Relaxed structures from a DFT study of C on N's site next to Ge on Al's site in AlN (P63mc)

They can include metastable forms and reference structures, such as a clean host or a free molecule. Learned potentials proposed many of the starting structures, and made any amorphous part.

A periodic cell (Al149CGeN149, charge +1, net moment 1 μB), relaxed in DD-r2SCAN (23.6% exact exchange):
300
Lattice="15.468 0 0 -7.734 13.3956 0 0 0 14.8518" pbc="T T T"
Al -0.002 1.785 -0.001
Al 3.092 1.781 -0.001
Al 1.543 4.466 0
Al -0.002 7.145 -0.001
Al 3.09 7.147 0
Al 6.191 7.148 -0.001
Al 4.64 9.825 -0.001
Al 7.735 9.825 -0.001
Al -6.188 12.5 -0.001
Al 6.187 12.503 -0.001
N 0 1.786 1.892
N 3.095 1.787 1.897
N 6.192 1.764 1.883
N 9.282 1.785 1.889
N 12.375 1.786 1.889
N -1.543 4.466 1.89
N 1.551 4.465 1.896
N 4.653 4.458 1.91
N 7.755 4.471 1.883
N 10.836 4.468 1.886
N -3.091 7.145 1.889
N 0.001 7.143 1.892
N 3.096 7.14 1.896
N 6.187 7.142 1.897
N 9.286 7.148 1.886
N -4.639 9.823 1.887
N -1.546 9.821 1.889
N 1.547 9.819 1.89
N 4.64 9.823 1.892
N 7.734 9.823 1.891
N -6.187 12.503 1.891
N -3.094 12.496 1.886
N 0.002 12.494 1.886
N 3.094 12.502 1.889
N 6.187 12.503 1.89
Al 6.223 3.551 2.348
Al 1.541 0.89 2.473
Al 4.634 0.876 2.469
Al 7.748 0.876 2.47
Al 10.831 0.891 2.473
Al 13.92 0.892 2.474
Al -0.003 3.571 2.472
Al 3.089 3.568 2.457
Al 9.302 3.569 2.47
Al 12.38 3.572 2.471
Al -1.547 6.252 2.473
Al 1.542 6.254 2.475
Al 4.641 6.257 2.457
Al 7.745 6.265 2.469
Al 10.833 6.254 2.471
Al -3.093 8.93 2.472
Al -0.001 8.93 2.473
Al 3.093 8.934 2.472
Al 6.187 8.936 2.473
Al 9.284 8.934 2.472
Al -4.643 11.605 2.472
Al -1.547 11.603 2.471
Al 1.55 11.605 2.471
Al 4.64 11.611 2.474
Al 7.732 11.61 2.473
N 1.544 0.9 4.366
N 4.614 0.857 4.359
N 7.742 0.87 4.359
N 10.826 0.894 4.364
N 13.919 0.893 4.365
N -0.003 3.571 4.365
N 3.076 3.592 4.378
C 6.155 3.591 4.44
N 9.304 3.576 4.359
N 12.381 3.571 4.363
N -1.547 6.251 4.366
N 1.54 6.255 4.37
N 4.614 6.256 4.378
N 7.752 6.291 4.359
N 10.831 6.254 4.364
N -3.095 8.931 4.365
N 0 8.931 4.366
N 3.093 8.933 4.365
N 6.18 8.929 4.366
N 9.282 8.941 4.363
N -4.649 11.603 4.363
N -1.548 11.605 4.364
N 1.551 11.604 4.363
N 4.639 11.61 4.365
N 7.73 11.612 4.365
Al 6.172 1.687 4.941
Al 9.28 1.787 4.947
Al 12.373 1.786 4.949
Al 7.812 4.528 4.941
Al 10.846 4.469 4.949
Al 7.733 9.828 4.949
Al -6.191 12.501 4.949
Al 0.006 12.484 4.949
Al 3.093 12.504 4.949
Al -0.007 1.785 4.952
Al 3.089 1.764 4.958
Al -1.551 4.467 4.951
Al 1.506 4.483 4.965
Ge 4.598 4.489 4.982
Al -3.092 7.147 4.95
Al -0.011 7.15 4.953
Al 3.058 7.17 4.965
Al 6.204 7.159 4.958
Al 9.299 7.167 4.951
Al -4.641 9.823 4.951
Al -1.548 9.82 4.95
Al 1.543 9.826 4.951
Al 4.637 9.83 4.952
Al -3.104 12.475 4.951
Al 6.184 12.504 4.95
N -0.002 1.788 6.843
N 3.092 1.792 6.842
N 6.18 1.783 6.834
N 9.276 1.788 6.838
N 12.372 1.788 6.84
N -1.549 4.467 6.841
N 1.539 4.469 6.847
N 7.733 4.473 6.834
N 10.827 4.468 6.84
N -3.095 7.146 6.841
N -0.003 7.146 6.843
N 3.086 7.149 6.847
N 6.181 7.143 6.842
N 9.28 7.148 6.842
N -4.642 9.824 6.841
N -1.549 9.824 6.841
N 1.544 9.824 6.841
N 4.637 9.824 6.843
N 7.731 9.823 6.84
N -6.189 12.504 6.84
N -3.097 12.502 6.842
N -0.003 12.501 6.84
N 3.091 12.503 6.84
N 6.185 12.504 6.841
N 4.613 4.481 6.856
Al 1.539 0.89 7.429
Al 4.632 0.886 7.433
Al 7.738 0.888 7.426
Al 10.827 0.893 7.424
Al 13.917 0.893 7.427
Al -0.012 3.571 7.433
Al 6.201 3.564 7.424
Al 9.287 3.571 7.426
Al 12.373 3.572 7.427
Al -1.551 6.253 7.428
Al 1.537 6.257 7.439
Al 7.735 6.261 7.433
Al 10.828 6.254 7.427
Al -3.095 8.931 7.427
Al -0.004 8.933 7.428
Al 3.088 8.941 7.433
Al 6.186 8.938 7.429
Al 9.28 8.935 7.428
Al -4.645 11.608 7.428
Al -1.549 11.607 7.427
Al 1.546 11.61 7.427
Al 4.638 11.613 7.427
Al 7.731 11.611 7.426
Al 3.058 3.561 7.454
Al 4.632 6.288 7.454
N 1.546 0.895 9.318
N 4.638 0.895 9.319
N 7.73 0.896 9.315
N 10.825 0.894 9.314
N 13.92 0.894 9.317
N -0.001 3.573 9.321
N 3.093 3.575 9.327
N 6.18 3.576 9.308
N 9.276 3.574 9.315
N 12.373 3.573 9.316
N -1.548 6.252 9.318
N 1.545 6.252 9.324
N 4.638 6.25 9.327
N 7.731 6.252 9.319
N 10.826 6.252 9.316
N -3.095 8.931 9.317
N -0.001 8.931 9.318
N 3.092 8.93 9.321
N 6.185 8.929 9.318
N 9.278 8.931 9.317
N -4.643 11.611 9.317
N -1.549 11.61 9.316
N 1.545 11.61 9.316
N 4.639 11.61 9.317
N 7.732 11.61 9.316
Al -0.003 1.786 9.905
Al 3.09 1.783 9.91
Al 6.185 1.786 9.904
Al 9.281 1.786 9.899
Al 12.373 1.786 9.901
Al -1.55 4.466 9.904
Al 1.54 4.468 9.913
Al 4.639 4.466 9.918
Al 7.733 4.467 9.904
Al 10.827 4.467 9.9
Al -3.095 7.146 9.902
Al -0.004 7.147 9.906
Al 3.088 7.148 9.913
Al 6.188 7.149 9.91
Al 9.282 7.147 9.902
Al -4.641 9.824 9.902
Al -1.549 9.823 9.902
Al 1.544 9.825 9.904
Al 4.639 9.826 9.905
Al 7.733 9.825 9.903
Al -6.19 12.502 9.903
Al -3.095 12.5 9.902
Al -0.002 12.502 9.9
Al 3.092 12.504 9.901
Al 6.186 12.503 9.901
N 0 1.786 11.794
N 3.093 1.787 11.798
N 6.187 1.788 11.796
N 9.281 1.786 11.789
N 12.374 1.786 11.791
N -1.546 4.465 11.794
N 1.548 4.465 11.801
N 4.642 4.464 11.806
N 7.732 4.464 11.796
N 10.828 4.465 11.79
N -3.094 7.144 11.791
N 0 7.144 11.795
N 3.094 7.143 11.801
N 6.186 7.144 11.798
N 9.28 7.145 11.792
N -4.641 9.824 11.791
N -1.547 9.823 11.791
N 1.547 9.823 11.794
N 4.64 9.823 11.794
N 7.732 9.824 11.793
N -6.188 12.503 11.793
N -3.094 12.503 11.792
N 0 12.502 11.79
N 3.093 12.502 11.791
N 6.187 12.503 11.792
Al 1.544 0.891 12.379
Al 4.638 0.889 12.375
Al 7.738 0.89 12.372
Al 10.829 0.892 12.374
Al 13.92 0.892 12.376
Al -0.003 3.571 12.379
Al 3.091 3.571 12.383
Al 6.19 3.57 12.384
Al 9.285 3.57 12.372
Al 12.375 3.571 12.375
Al -1.548 6.252 12.377
Al 1.544 6.253 12.382
Al 4.64 6.254 12.383
Al 7.736 6.254 12.376
Al 10.829 6.252 12.374
Al -3.094 8.93 12.375
Al -0.001 8.931 12.377
Al 3.093 8.933 12.379
Al 6.187 8.934 12.379
Al 9.281 8.932 12.375
Al -4.642 11.608 12.375
Al -1.547 11.608 12.374
Al 1.548 11.609 12.375
Al 4.64 11.611 12.376
Al 7.733 11.61 12.377
N 1.547 0.893 14.271
N 4.638 0.889 14.268
N 7.739 0.888 14.263
N 10.829 0.892 14.266
N 13.922 0.892 14.267
N 0.001 3.571 14.271
N 3.096 3.572 14.279
N 6.193 3.569 14.287
N 9.287 3.57 14.263
N 12.377 3.571 14.266
N 4.642 6.249 14.279
N -1.546 6.251 14.268
N 1.547 6.251 14.273
N 7.736 6.254 14.268
N 10.829 6.251 14.265
N -3.094 8.93 14.266
N 0 8.93 14.268
N 3.095 8.929 14.271
N 6.187 8.93 14.271
N 9.28 8.932 14.266
N -4.642 11.609 14.266
N -1.546 11.608 14.265
N 1.549 11.607 14.265
N 4.641 11.609 14.267
N 7.733 11.61 14.268
Al 6.191 1.766 14.833
Al 9.286 1.783 14.847
Al 12.376 1.785 14.849
Al -1.547 4.466 14.85
Al 4.64 4.465 14.841
Al 7.753 4.471 14.833
Al 10.835 4.466 14.847
Al -3.092 7.145 14.849
Al 9.287 7.149 14.847
Al -4.64 9.823 14.848
Al -1.547 9.821 14.849
Al 1.546 9.823 14.85
Al -3.094 12.494 14.847
Al 0.002 12.495 14.847
Al 3.095 12.501 14.849

A periodic cell (Al149CGeN149), relaxed in DD-r2SCAN (23.6% exact exchange):
300
Lattice="15.468 0 0 -7.734 13.3956 0 0 0 14.8518" pbc="T T T"
Al -0.001 1.787 0.001
Al 6.185 1.787 -0.001
Al 9.279 1.786 0.001
Al 12.373 1.786 0.001
Al -1.547 4.465 0.001
Al 10.827 4.465 0.001
Al -3.094 7.145 0
Al -4.64 9.824 0
Al -1.547 9.824 0
Al -6.188 12.504 0
Al -3.094 12.504 0
Al -0.001 12.503 0
Al 3.092 12.503 0.001
Al 6.186 12.503 0.001
N -0.002 1.786 1.892
N 3.091 1.784 1.888
N 6.187 1.785 1.889
N 9.279 1.787 1.893
N 12.373 1.786 1.892
N -1.548 4.465 1.892
N 1.547 4.466 1.889
N 4.637 4.452 1.861
N 7.73 4.468 1.894
N 10.826 4.465 1.892
N -3.095 7.145 1.891
N -0.004 7.145 1.888
N 9.281 7.145 1.892
N 3.08 7.15 1.861
N 6.198 7.151 1.859
N -4.641 9.824 1.891
N -1.549 9.824 1.891
N 1.545 9.825 1.889
N 4.64 9.82 1.894
N 7.734 9.825 1.892
N -6.188 12.502 1.891
N -3.095 12.502 1.891
N -0.001 12.503 1.89
N 3.093 12.502 1.893
N 6.186 12.503 1.892
Al 1.546 0.894 2.474
Al 4.639 0.894 2.474
Al 7.731 0.893 2.475
Al 10.826 0.893 2.475
Al 13.92 0.894 2.475
Al 0.002 3.574 2.476
Al 3.097 3.573 2.475
Al 6.176 3.573 2.477
Al 9.278 3.573 2.474
Al 12.374 3.572 2.475
Al 4.636 6.249 2.452
Al -1.547 6.252 2.474
Al 1.549 6.255 2.475
Al 7.727 6.257 2.45
Al 10.828 6.251 2.473
Al -3.093 8.931 2.474
Al -0.001 8.93 2.474
Al 3.088 8.922 2.477
Al 6.187 8.923 2.45
Al 9.282 8.932 2.472
Al -4.641 11.611 2.474
Al -1.548 11.61 2.475
Al 1.544 11.609 2.475
Al 4.639 11.608 2.474
Al 7.733 11.612 2.473
N 1.542 0.888 4.365
N 4.639 0.887 4.366
N 7.737 0.888 4.366
N 10.828 0.894 4.366
N 13.92 0.893 4.367
N 6.197 3.544 4.368
N -0.001 3.572 4.367
N 3.085 3.551 4.366
N 9.278 3.579 4.367
N 12.372 3.573 4.367
N -1.555 6.251 4.365
N 1.524 6.256 4.366
C 4.652 6.259 4.383
N 7.746 6.272 4.372
N 10.826 6.252 4.366
N -3.095 8.93 4.366
N -0.007 8.933 4.366
N 6.21 8.932 4.372
N 9.286 8.934 4.367
N 3.073 8.954 4.368
N -4.642 11.61 4.366
N -1.549 11.609 4.367
N 1.543 11.616 4.366
N 4.644 11.605 4.367
N 7.733 11.61 4.366
Al 0 1.788 4.949
Al 9.279 1.786 4.948
Al -1.546 4.466 4.949
Al 1.552 4.469 4.948
Al 3.092 12.502 4.948
Al 3.089 1.778 4.95
Al 6.189 1.772 4.952
Al 12.374 1.787 4.95
Al 4.64 4.436 4.966
Al 7.723 4.451 4.952
Al 10.828 4.465 4.951
Al -3.093 7.145 4.95
Al -0.01 7.146 4.95
Ge 6.164 7.132 4.952
Al 3.067 7.16 4.966
Al 9.304 7.159 4.959
Al -4.634 9.828 4.952
Al -1.549 9.825 4.951
Al 1.535 9.833 4.952
Al 4.622 9.823 4.952
Al 7.757 9.838 4.959
Al -6.187 12.504 4.95
Al -3.095 12.501 4.951
Al -0.002 12.503 4.951
Al 6.187 12.504 4.951
N -0.002 1.785 6.841
N 3.09 1.779 6.843
N 6.189 1.779 6.845
N 9.28 1.787 6.84
N 12.373 1.786 6.842
N -1.549 4.466 6.841
N 1.546 4.466 6.843
N 7.732 4.469 6.841
N 10.826 4.466 6.842
N -3.096 7.146 6.842
N -0.009 7.146 6.843
N 9.286 7.147 6.845
N -4.641 9.824 6.843
N -1.55 9.825 6.842
N 1.541 9.83 6.845
N 4.641 9.821 6.841
N 7.738 9.828 6.845
N -6.188 12.501 6.842
N -3.095 12.501 6.842
N -0.002 12.503 6.842
N 3.093 12.503 6.84
N 6.187 12.502 6.842
N 4.641 4.438 6.87
N 3.069 7.16 6.87
N 6.213 7.16 6.851
Al 1.544 0.892 7.427
Al 4.639 0.891 7.427
Al 7.734 0.891 7.428
Al 10.827 0.893 7.425
Al 13.92 0.894 7.426
Al -0.001 3.573 7.423
Al 3.088 3.564 7.432
Al 6.187 3.562 7.435
Al 9.281 3.571 7.425
Al 12.374 3.572 7.426
Al 4.619 6.24 7.394
Al 7.756 6.244 7.441
Al -1.55 6.251 7.427
Al 1.536 6.252 7.432
Al 10.832 6.25 7.43
Al -3.093 8.931 7.427
Al -0.003 8.932 7.427
Al 3.084 8.937 7.435
Al 9.285 8.934 7.433
Al 6.191 8.954 7.441
Al -4.641 11.611 7.427
Al -1.548 11.61 7.427
Al 1.544 11.612 7.428
Al 4.639 11.612 7.425
Al 7.735 11.616 7.43
N 1.544 0.891 9.318
N 4.639 0.892 9.318
N 7.735 0.892 9.318
N 10.827 0.893 9.316
N 13.919 0.893 9.317
N -0.004 3.571 9.315
N 3.088 3.569 9.322
N 6.192 3.568 9.323
N 9.281 3.572 9.316
N 12.372 3.572 9.317
N 1.54 6.249 9.322
N -1.551 6.251 9.318
N 4.644 6.254 9.298
N 7.735 6.252 9.32
N 10.826 6.251 9.319
N -3.095 8.93 9.318
N -0.002 8.931 9.318
N 3.092 8.938 9.323
N 6.187 8.932 9.32
N 9.28 8.931 9.32
N -4.642 11.609 9.318
N -1.548 11.61 9.318
N 1.546 11.612 9.318
N 4.64 11.611 9.316
N 7.733 11.61 9.319
Al -0.002 1.786 9.901
Al 3.092 1.784 9.902
Al 6.187 1.783 9.903
Al 9.28 1.786 9.902
Al 12.373 1.786 9.902
Al -1.548 4.465 9.901
Al 1.542 4.463 9.901
Al 4.639 4.466 9.889
Al 7.735 4.462 9.905
Al 10.827 4.464 9.903
Al -3.094 7.145 9.904
Al -0.004 7.145 9.902
Al 3.093 7.145 9.888
Al 6.183 7.143 9.901
Al 9.283 7.146 9.906
Al -4.64 9.825 9.904
Al -1.548 9.824 9.902
Al 1.543 9.826 9.903
Al 4.637 9.827 9.904
Al 7.736 9.826 9.906
Al -6.188 12.503 9.904
Al -3.094 12.503 9.902
Al -0.001 12.503 9.903
Al 3.092 12.504 9.902
Al 6.185 12.504 9.903
N -0.002 1.786 11.792
N 3.092 1.783 11.791
N 6.186 1.784 11.792
N 9.28 1.787 11.793
N 12.373 1.786 11.793
N -1.549 4.465 11.792
N 1.543 4.464 11.789
N 4.639 4.466 11.782
N 7.735 4.465 11.791
N 10.826 4.465 11.793
N -3.095 7.145 11.794
N -0.004 7.146 11.791
N 3.092 7.145 11.782
N 6.187 7.145 11.79
N 9.281 7.145 11.794
N -4.641 9.824 11.794
N -1.549 9.824 11.793
N 1.544 9.825 11.792
N 4.64 9.826 11.791
N 7.734 9.825 11.794
N -6.189 12.502 11.794
N -3.095 12.502 11.793
N -0.001 12.503 11.793
N 3.093 12.503 11.793
N 6.186 12.503 11.793
Al 1.545 0.894 12.377
Al 4.639 0.893 12.377
Al 7.733 0.893 12.377
Al 10.826 0.893 12.378
Al 13.92 0.894 12.377
Al -0.002 3.572 12.377
Al 3.091 3.572 12.368
Al 6.186 3.572 12.37
Al 9.28 3.572 12.379
Al 12.374 3.572 12.377
Al -1.548 6.251 12.377
Al 1.544 6.251 12.368
Al 4.637 6.25 12.368
Al 7.734 6.25 12.374
Al 10.827 6.251 12.378
Al -3.094 8.931 12.378
Al -0.002 8.931 12.377
Al 3.092 8.931 12.369
Al 6.185 8.933 12.374
Al 9.281 8.931 12.378
Al -4.641 11.61 12.378
Al -1.548 11.61 12.377
Al 1.545 11.61 12.377
Al 4.639 11.611 12.379
Al 7.733 11.611 12.378
N 1.545 0.893 14.267
N 4.639 0.893 14.266
N 7.733 0.893 14.268
N 10.826 0.893 14.269
N 13.92 0.893 14.268
N -0.002 3.572 14.267
N 3.089 3.57 14.256
N 6.189 3.571 14.258
N 9.28 3.572 14.27
N 12.373 3.572 14.268
N 1.542 6.25 14.256
N 7.737 6.249 14.262
N -1.549 6.251 14.267
N 4.638 6.251 14.255
N 10.827 6.251 14.269
N -3.095 8.931 14.268
N -0.002 8.931 14.266
N 3.092 8.934 14.258
N 6.186 8.935 14.262
N 9.28 8.931 14.269
N -4.642 11.61 14.268
N -1.548 11.61 14.268
N 1.546 11.611 14.268
N 4.639 11.61 14.27
N 7.733 11.611 14.269
Al 3.092 1.788 14.85
Al 1.547 4.466 14.849
Al 4.637 4.461 14.838
Al 7.73 4.464 14.849
Al 0 7.144 14.85
Al 3.087 7.145 14.838
Al 6.186 7.145 14.832
Al 9.28 7.144 14.849
Al 4.636 9.822 14.849
Al 7.733 9.825 14.849
Al 1.546 9.823 14.85

A periodic cell (Al149CGeN149, charge -2), relaxed in DD-r2SCAN (23.6% exact exchange):
300
Lattice="15.468 0 0 -7.734 13.3956 0 0 0 14.8518" pbc="T T T"
Al 0.002 1.789 0.007
Al 3.096 1.792 0.011
Al 6.187 1.788 0.005
Al 9.282 1.787 0.002
Al 12.376 1.787 0.003
Al -1.544 4.466 0.007
Al 1.55 4.468 0.013
Al 10.83 4.466 0
Al -3.092 7.144 0.005
Al 0.006 7.145 0.011
Al -4.639 9.825 0
Al -1.546 9.823 0.006
Al 1.548 9.823 0.005
Al -6.187 12.505 0.005
Al -3.094 12.504 0.006
Al 0.001 12.504 0.004
Al 3.095 12.504 0.002
Al 6.189 12.505 0
N 7.736 4.439 1.828
N 6.218 7.163 1.79
N 9.307 7.157 1.828
N 4.619 9.839 1.828
N 7.757 9.841 1.828
N 0.003 1.791 1.897
N 3.099 1.793 1.9
N 6.188 1.782 1.891
N 9.284 1.784 1.89
N 12.378 1.788 1.894
N -1.541 4.466 1.897
N 1.555 4.47 1.902
N 4.651 4.472 1.859
N 10.831 4.468 1.89
N -3.086 7.145 1.893
N 0.009 7.146 1.9
N 3.104 7.151 1.859
N -4.633 9.828 1.888
N -1.545 9.825 1.895
N 1.543 9.827 1.891
N -6.183 12.509 1.893
N -3.092 12.504 1.895
N 0 12.503 1.893
N 3.093 12.507 1.89
N 6.191 12.505 1.89
Al 7.751 6.243 2.369
Al 6.188 8.95 2.37
Al 9.274 8.927 2.45
Al 1.553 0.899 2.482
Al 4.644 0.897 2.482
Al 7.734 0.896 2.478
Al 10.829 0.894 2.478
Al 13.925 0.893 2.48
Al 0.012 3.58 2.486
Al 3.119 3.594 2.486
Al 6.187 3.584 2.467
Al 9.274 3.579 2.468
Al 12.376 3.577 2.48
Al -1.539 6.255 2.482
Al 1.578 6.264 2.486
Al 4.691 6.281 2.485
Al 10.82 6.26 2.476
Al -3.094 8.931 2.478
Al 0.005 8.932 2.482
Al 3.104 8.925 2.467
Al -4.641 11.61 2.478
Al -1.546 11.61 2.479
Al 1.549 11.609 2.478
Al 4.643 11.601 2.468
Al 7.737 11.599 2.476
N 7.873 6.164 4.189
N 6.181 9.093 4.19
N 9.278 8.929 4.346
N 1.554 0.898 4.371
N 4.644 0.888 4.372
N 7.738 0.885 4.368
N 10.831 0.895 4.368
N 13.927 0.898 4.369
N 6.206 3.542 4.359
N 0.012 3.58 4.376
N 3.113 3.576 4.377
N 9.295 3.555 4.359
N 12.381 3.575 4.369
N -1.539 6.255 4.371
N 1.56 6.267 4.377
C 4.772 6.328 4.416
N 10.842 6.26 4.367
N -3.094 8.934 4.368
N -0.003 8.937 4.372
N 3.077 8.962 4.36
N -4.638 11.609 4.368
N -1.548 11.609 4.37
N 1.541 11.617 4.368
N 4.632 11.63 4.359
N 7.748 11.618 4.367
Al 9.282 1.785 4.949
Al 12.377 1.788 4.95
Al 7.738 4.468 4.919
Al 10.825 4.473 4.944
Al 9.253 7.138 4.95
Al -4.653 9.816 4.945
Al 4.645 9.826 4.92
Al 7.715 9.803 4.95
Al 3.093 12.505 4.949
Al 6.192 12.497 4.944
Al 0.007 1.791 4.953
Al 3.102 1.797 4.953
Al 6.193 1.785 4.954
Al -1.539 4.47 4.953
Al 1.573 4.481 4.957
Al 4.681 4.5 4.981
Al -3.092 7.145 4.951
Al 0.013 7.147 4.953
Al 3.144 7.163 4.981
Ge 6.374 7.251 5.013
Al -1.549 9.823 4.954
Al 1.549 9.829 4.954
Al -6.186 12.504 4.951
Al -3.095 12.501 4.954
Al -0.001 12.503 4.953
N -0.002 1.785 6.845
N 3.089 1.774 6.844
N 6.189 1.784 6.849
N 9.279 1.787 6.841
N 12.374 1.786 6.841
N -1.549 4.465 6.845
N 7.726 4.484 6.825
N 10.827 4.465 6.84
N -3.095 7.146 6.842
N -0.013 7.147 6.844
N -4.647 9.82 6.84
N -1.55 9.825 6.845
N 1.546 9.827 6.849
N 4.652 9.808 6.825
N -6.187 12.502 6.842
N -3.094 12.5 6.845
N -0.002 12.502 6.845
N 3.093 12.501 6.841
N 6.186 12.503 6.84
N 4.627 4.434 6.891
N 1.543 4.463 6.854
N 3.059 7.149 6.891
N 9.28 7.137 6.851
N 7.726 9.828 6.852
Al 1.545 0.888 7.427
Al 4.64 0.894 7.427
Al 7.733 0.894 7.426
Al 10.826 0.893 7.423
Al 13.919 0.89 7.424
Al -0.001 3.572 7.429
Al 3.087 3.557 7.441
Al 6.187 3.584 7.439
Al 9.268 3.583 7.417
Al 12.37 3.573 7.424
Al -1.553 6.253 7.427
Al 1.53 6.254 7.441
Al 10.822 6.253 7.427
Al -3.1 8.929 7.423
Al 0 8.93 7.427
Al 3.103 8.925 7.439
Al 9.264 8.921 7.427
Al -4.645 11.606 7.423
Al -1.548 11.609 7.427
Al 1.547 11.609 7.426
Al 4.643 11.594 7.417
Al 7.732 11.604 7.427
Al 4.569 6.211 7.539
Al 7.715 6.266 7.491
Al 6.19 8.909 7.493
N 6.117 7.105 7.681
N 1.541 0.889 9.318
N 4.637 0.887 9.321
N 7.734 0.887 9.318
N 10.827 0.893 9.314
N 13.918 0.895 9.316
N 3.065 3.535 9.332
N -0.009 3.567 9.322
N 6.188 3.563 9.334
N 9.289 3.552 9.311
N 12.374 3.569 9.316
N -1.554 6.249 9.318
N 1.5 6.246 9.332
N 10.851 6.25 9.319
N -3.092 8.932 9.316
N -0.007 8.932 9.321
N 3.086 8.937 9.334
N 9.284 8.933 9.323
N -4.639 11.611 9.316
N -1.548 11.609 9.319
N 1.541 11.613 9.318
N 4.626 11.628 9.311
N 7.744 11.631 9.319
N 7.834 6.191 9.406
N 6.185 9.049 9.407
N 4.492 6.166 9.45
Al 6.158 7.129 9.654
Al -0.003 1.784 9.902
Al 3.084 1.77 9.91
Al 6.187 1.781 9.902
Al 9.282 1.78 9.897
Al 12.373 1.786 9.898
Al 4.611 4.422 9.937
Al 7.748 4.444 9.926
Al -1.551 4.465 9.902
Al 1.54 4.462 9.908
Al 10.824 4.465 9.893
Al -3.09 7.145 9.902
Al -0.019 7.145 9.91
Al 3.041 7.142 9.937
Al 9.304 7.14 9.92
Al -4.641 9.824 9.897
Al -1.549 9.825 9.903
Al 1.542 9.826 9.902
Al 4.628 9.847 9.926
Al 7.742 9.846 9.92
Al -6.185 12.506 9.902
Al -3.094 12.501 9.903
Al -0.002 12.502 9.903
Al 3.089 12.508 9.897
Al 6.184 12.5 9.893
N 6.181 7.142 11.714
N -0.001 1.786 11.796
N 3.09 1.775 11.801
N 6.186 1.77 11.792
N 9.282 1.779 11.79
N 12.374 1.786 11.792
N 4.633 4.428 11.817
N 7.737 4.436 11.809
N -1.548 4.465 11.796
N 1.541 4.462 11.8
N 10.831 4.462 11.786
N -3.087 7.147 11.793
N -0.012 7.147 11.801
N 3.057 7.158 11.818
N 9.306 7.155 11.804
N -4.628 9.831 11.787
N -1.548 9.826 11.794
N 1.532 9.832 11.792
N 4.616 9.842 11.809
N 7.755 9.841 11.804
N -6.182 12.508 11.793
N -3.093 12.501 11.794
N -0.003 12.502 11.794
N 3.088 12.508 11.79
N 6.185 12.508 11.786
Al 4.645 6.255 12.303
Al 7.719 6.258 12.303
Al 6.185 8.914 12.303
Al 1.546 0.892 12.385
Al 4.639 0.89 12.382
Al 7.734 0.891 12.377
Al 10.827 0.893 12.377
Al 13.921 0.893 12.377
Al -0.001 3.572 12.383
Al 3.086 3.564 12.389
Al 6.185 3.558 12.377
Al 9.287 3.566 12.375
Al 12.374 3.572 12.377
Al 1.536 6.25 12.389
Al 10.834 6.249 12.373
Al -1.549 6.252 12.385
Al -3.093 8.931 12.378
Al -0.003 8.932 12.382
Al 3.08 8.936 12.377
Al 9.291 8.937 12.367
Al -4.64 11.611 12.378
Al -1.548 11.61 12.38
Al 1.545 11.611 12.378
Al 4.638 11.618 12.375
Al 7.735 11.617 12.373
N 7.744 6.247 14.212
N 4.639 6.251 14.213
N 6.188 8.942 14.212
N 9.296 8.939 14.245
N 1.548 0.897 14.275
N 4.64 0.891 14.272
N 7.736 0.892 14.268
N 10.83 0.895 14.268
N 13.923 0.898 14.269
N 0.001 3.573 14.274
N 3.086 3.569 14.273
N 6.185 3.559 14.255
N 9.296 3.564 14.258
N 12.379 3.572 14.269
N 1.54 6.247 14.273
N 10.844 6.245 14.256
N -1.543 6.251 14.275
N -3.09 8.931 14.269
N -0.002 8.931 14.272
N 3.081 8.935 14.255
N -4.638 11.613 14.269
N -1.547 11.61 14.271
N 1.546 11.612 14.268
N 4.641 11.628 14.258
N 7.736 11.628 14.257
Al 4.644 4.477 14.831
Al 7.734 4.461 14.805
Al 3.106 7.142 14.831
Al 6.19 7.147 14.776
Al 9.286 7.147 14.803
Al 4.636 9.826 14.805
Al 7.738 9.827 14.804
